Relaxed structures from a DFT study of one Sb atom on free-standing pristine monolayer 1T-SnS2

They can include metastable forms and reference structures, such as a clean host or a free molecule. Learned potentials proposed many of the starting structures, and made any amorphous part.

A slab (S32SbSn16, net moment 1 μB), relaxed in r2SCAN+rVV10:
49
Lattice="14.6204 0 0 -7.3102 12.6617 0 0 0 17" pbc="T T F"
S 4.57 2.64 6.175
S 0.895 2.672 6.206
S 8.186 2.662 6.151
S -0.925 5.79 6.229
S 2.739 5.811 6.186
S 6.397 5.761 6.151
S 10.064 5.813 6.223
S -2.76 8.968 6.229
S 0.93 8.98 6.196
S 4.559 8.962 6.152
S -4.551 12.104 6.206
S -0.91 12.131 6.186
S 2.729 12.132 6.152
S 11.928 2.652 6.256
S 8.259 9.007 6.256
S 6.456 12.17 6.251
Sn 4.535 11.061 7.515
Sn 6.38 1.578 7.644
Sn 9.958 1.638 7.602
Sn 4.555 4.739 7.645
Sn 6.396 7.808 7.602
Sn -0.85 1.639 7.688
Sn 2.764 1.598 7.667
Sn -2.738 4.764 7.713
Sn 0.922 4.774 7.684
Sn 8.233 4.755 7.661
Sn -4.555 7.911 7.713
Sn -0.91 7.918 7.687
Sn 2.736 7.912 7.654
Sn -6.318 11.109 7.688
Sn -2.716 11.076 7.684
Sn 0.908 11.078 7.654
S 4.612 0.532 9.135
S 8.185 0.519 9.115
S 2.765 3.731 9.135
S 6.393 3.693 9.099
S 10.029 3.725 9.147
S 4.54 6.832 9.115
S 8.238 6.826 9.147
S 0.951 6.872 9.149
S 2.776 10.046 9.099
S -0.885 10.052 9.149
S 0.942 0.546 9.195
S 11.964 0.521 9.208
S -0.898 3.723 9.175
S -2.749 6.856 9.178
S -4.537 10.026 9.175
S 6.432 10.103 9.208
Sb 5.882 11.839 10.849

A slab (S32SbSn16, net moment 1 μB), relaxed in r2SCAN+rVV10:
49
Lattice="14.6204 0 0 -7.3102 12.6617 0 0 0 17" pbc="T T F"
S 8.233 2.633 6.176
S 4.617 2.655 6.152
S 11.908 2.664 6.205
S -0.893 5.784 6.229
S 2.738 5.805 6.224
S 6.406 5.753 6.152
S 10.062 5.804 6.187
S -2.748 8.972 6.197
S 0.941 8.96 6.23
S 8.243 8.954 6.153
S -4.547 12.125 6.153
S -0.909 12.124 6.187
S 2.733 12.096 6.206
S 6.347 12.163 6.249
S 0.875 2.645 6.256
S 4.543 8.998 6.256
Sn -6.353 11.054 7.514
Sn 2.845 1.631 7.602
Sn 6.423 1.57 7.646
Sn 8.248 4.732 7.646
Sn 6.407 7.8 7.603
Sn 10.039 1.59 7.665
Sn 13.653 1.631 7.688
Sn 4.57 4.748 7.663
Sn -2.74 4.766 7.684
Sn 0.92 4.757 7.714
Sn -4.554 7.904 7.655
Sn -0.908 7.91 7.688
Sn 2.736 7.904 7.714
Sn -2.726 11.071 7.655
Sn 0.899 11.068 7.685
Sn 4.5 11.102 7.688
S 4.617 0.511 9.116
S 8.191 0.524 9.136
S 2.774 3.716 9.148
S 6.409 3.686 9.1
S 10.038 3.723 9.135
S 4.565 6.818 9.148
S 8.262 6.825 9.116
S -2.769 6.866 9.149
S -4.595 10.039 9.099
S -0.934 10.044 9.15
S 0.837 0.515 9.207
S 11.86 0.539 9.193
S -0.92 3.715 9.175
S 0.93 6.849 9.179
S 2.719 10.018 9.175
S 6.369 10.096 9.207
Sb 6.921 11.831 10.848

A slab (S32SbSn16, net moment 1 μB), relaxed in r2SCAN+rVV10:
49
Lattice="14.6204 0 0 -7.3102 12.6617 0 0 0 17" pbc="T T F"
S 1.023 2.703 6.228
S 11.766 2.703 6.228
S 6.394 12.006 6.228
S 6.395 5.804 6.345
S 4.605 2.646 6.355
S 8.184 2.646 6.355
S -0.916 5.788 6.423
S 2.764 5.833 6.355
S 10.024 5.833 6.355
S 4.554 8.934 6.355
S 8.234 8.933 6.355
S -2.736 8.974 6.426
S 0.903 8.974 6.426
S -4.585 12.143 6.423
S -0.916 12.126 6.426
S 2.753 12.142 6.422
Sn -0.915 1.583 7.346
Sn 2.805 1.639 7.804
Sn 9.985 1.638 7.802
Sn 0.992 4.778 7.804
Sn 4.59 4.763 7.829
Sn 8.199 4.762 7.83
Sn 11.797 4.778 7.803
Sn 6.394 7.888 7.829
Sn 4.581 10.996 7.804
Sn 8.207 10.996 7.803
Sn 6.395 1.578 7.867
Sn -4.566 7.917 7.867
Sn -0.916 7.916 7.908
Sn 2.735 7.917 7.867
Sn -2.743 11.079 7.908
Sn 0.91 11.08 7.907
S 0.854 0.562 9.335
S 4.566 0.558 9.341
S 8.223 0.558 9.341
S 11.934 0.562 9.336
S -0.916 3.628 9.336
S 2.767 3.71 9.308
S 6.394 3.705 9.308
S 10.022 3.709 9.307
S -2.769 6.844 9.341
S 0.937 6.845 9.341
S 4.576 6.854 9.308
S 8.212 6.854 9.308
S -4.597 10.01 9.341
S 2.764 10.011 9.341
S 6.394 9.993 9.307
S -0.916 10.025 9.379
Sb -0.916 1.584 10.772

A slab (S32SbSn16, net moment 1 μB), relaxed in r2SCAN+rVV10:
49
Lattice="14.6204 0 0 -7.3102 12.6617 0 0 0 17" pbc="T T F"
S 11.912 2.671 6.15
S 0.953 2.67 6.152
S 4.643 2.68 6.15
S 8.221 2.68 6.15
S -0.878 5.806 6.196
S 2.77 5.823 6.186
S 6.432 5.823 6.173
S 10.093 5.823 6.185
S -2.713 9.007 6.23
S 0.956 9.006 6.231
S 4.567 8.989 6.206
S 8.297 8.99 6.205
S -0.879 12.139 6.224
S 6.432 12.085 6.249
S -4.547 12.107 6.257
S 2.789 12.105 6.256
Sn -0.879 1.642 7.512
Sn 2.87 1.658 7.601
Sn 9.995 1.657 7.601
Sn 4.606 4.786 7.644
Sn 8.257 4.786 7.643
Sn 6.433 1.593 7.662
Sn -2.707 4.774 7.652
Sn 0.949 4.775 7.653
Sn -4.517 7.915 7.684
Sn -0.879 7.929 7.689
Sn 2.76 7.915 7.685
Sn 6.432 7.908 7.665
Sn -6.347 11.017 7.688
Sn 4.589 11.018 7.688
Sn -2.695 11.089 7.715
Sn 0.938 11.089 7.715
S 4.64 0.554 9.148
S 8.222 0.554 9.148
S -0.878 3.672 9.097
S 6.432 3.717 9.098
S 2.786 3.751 9.114
S 10.077 3.753 9.114
S -2.714 6.839 9.149
S 0.957 6.839 9.15
S 4.585 6.84 9.134
S 8.279 6.84 9.134
S 0.899 0.477 9.206
S 11.964 0.477 9.207
S -4.518 10.016 9.175
S 2.761 10.016 9.176
S 6.431 10.012 9.192
S -0.879 10.053 9.18
Sb 13.742 0.096 10.85

A slab (S32SbSn16, net moment 1 μB), relaxed in r2SCAN+rVV10:
49
Lattice="14.6204 0 0 -7.3102 12.6617 0 0 0 17" pbc="T T F"
Sb -0.902 1.656 6.621
S 1.309 2.867 7.126
S 11.485 2.86 7.137
S 6.392 11.71 7.178
S 4.642 2.654 7.409
S 8.147 2.651 7.409
S -0.92 5.772 7.378
S 2.782 5.849 7.402
S 6.392 5.787 7.416
S 10.01 5.848 7.399
S 4.53 8.923 7.403
S 8.256 8.925 7.4
S -2.752 8.973 7.415
S 0.92 8.975 7.418
S -4.576 12.113 7.394
S -0.915 12.132 7.426
S 2.735 12.113 7.398
Sn 2.817 1.593 8.83
Sn 9.971 1.592 8.832
Sn 0.962 4.802 8.812
Sn 11.826 4.8 8.81
Sn 4.542 11.014 8.826
Sn 8.245 11.014 8.821
Sn 6.394 1.589 8.907
Sn 4.586 4.76 8.896
Sn 8.203 4.759 8.895
Sn -0.917 7.925 8.874
Sn 2.745 7.91 8.898
Sn 6.394 7.898 8.892
Sn 10.043 7.909 8.894
Sn -2.729 11.067 8.882
Sn 0.895 11.067 8.883
Sn 13.704 1.575 9.409
S 2.724 3.711 10.314
S 10.072 3.711 10.313
S -2.752 6.84 10.336
S 0.92 6.843 10.339
S -4.576 10.031 10.342
S 2.74 10.032 10.346
S 6.4 10.062 10.317
S 0.999 0.461 10.376
S 4.575 0.518 10.353
S 8.214 0.516 10.354
S 11.79 0.465 10.379
S 6.393 3.704 10.378
S -0.918 3.81 10.353
S 4.564 6.85 10.373
S 8.226 6.852 10.372
S -0.915 10.031 10.365
